Relaxed structures: R-3m Sr3P2O8(0001) on P42/mnm TiO2(101)

2 cells of Sr3P2O8(0001) on 2 of TiO2(101), with [1-210] along [10-1]; the film is strained by +1.8% and −1.2% in the plane and +0.1% along its normal. The learned potential PET-MAD placed the film on the substrate, for up to three pairs of terminations. DFT then relaxed up to 6 Å on each side of the interface, with the rest of the substrate held and the rest of the film rigid, and the same atoms of each slab alone.

The strained slab of R-3m Sr3P2O8(0001) alone (48 O, 12 P and 18 Sr atoms), relaxed in r2SCAN+rVV10:
78
Lattice="0 5.4581 0 -9.175 0 0 0 0 32" pbc="T T F"
Sr -1.216 2.574 7.064
Sr -5.803 5.302 7.064
O -5.882 2.577 7.356
O -1.295 5.306 7.357
O -3.462 1.099 7.452
O -8.045 1.318 7.455
O -8.049 3.828 7.453
O -3.458 4.047 7.455
P -7.301 2.574 7.957
P -2.713 5.304 7.958
Sr -4.3 2.572 9.375
O -1.197 2.578 9.363
Sr -8.887 5.301 9.375
O -5.785 5.307 9.363
O -7.219 2.577 9.496
O -2.631 5.307 9.496
P -1.2 2.575 10.898
P -5.788 5.304 10.898
O -5.058 1.111 11.405
O -0.469 1.308 11.4
O -2.655 2.574 11.406
O -0.47 3.841 11.405
O -5.057 4.037 11.4
O -7.242 5.303 11.406
Sr -7.306 2.575 11.927
Sr -2.718 5.304 11.927
Sr -4.241 2.576 13.487
Sr -8.829 5.305 13.487
O -6.5 1.112 14.037
O -1.903 1.312 14.032
O -8.906 2.566 14.006
O -1.913 3.841 14.037
O -6.491 4.041 14.032
O -4.318 5.295 14.006
P -1.177 2.577 14.549
P -5.764 5.306 14.549
O -4.272 2.57 15.922
O -8.859 5.299 15.922
Sr -7.304 2.576 16
Sr -2.716 5.305 16
O -1.152 2.578 16.078
O -5.74 5.307 16.078
P -4.252 2.573 17.452
P -8.839 5.303 17.452
O -8.112 1.109 17.968
O -3.518 1.309 17.967
O -5.698 2.586 17.991
O -3.525 3.838 17.968
O -8.105 4.038 17.967
O -1.111 5.315 17.991
Sr -1.189 2.575 18.515
Sr -5.777 5.304 18.515
Sr -7.3 2.576 20.075
Sr -2.712 5.305 20.075
O -0.371 1.113 20.598
O -4.96 1.311 20.591
O -2.775 2.574 20.591
O -4.958 3.842 20.598
O -0.372 4.04 20.591
O -7.363 5.303 20.591
P -4.229 2.575 21.101
P -8.816 5.304 21.101
O -7.388 2.565 22.497
O -2.8 5.294 22.497
O -4.233 2.57 22.634
Sr -1.127 2.581 22.63
O -8.821 5.299 22.634
Sr -5.714 5.31 22.63
P -7.303 2.574 24.037
P -2.716 5.303 24.037
O -1.968 1.101 24.533
O -6.558 1.32 24.544
O -6.555 3.83 24.533
O -1.97 4.049 24.544
O -8.722 2.579 24.637
O -4.135 5.308 24.637
Sr -4.216 2.577 24.937
Sr -8.803 5.306 24.937
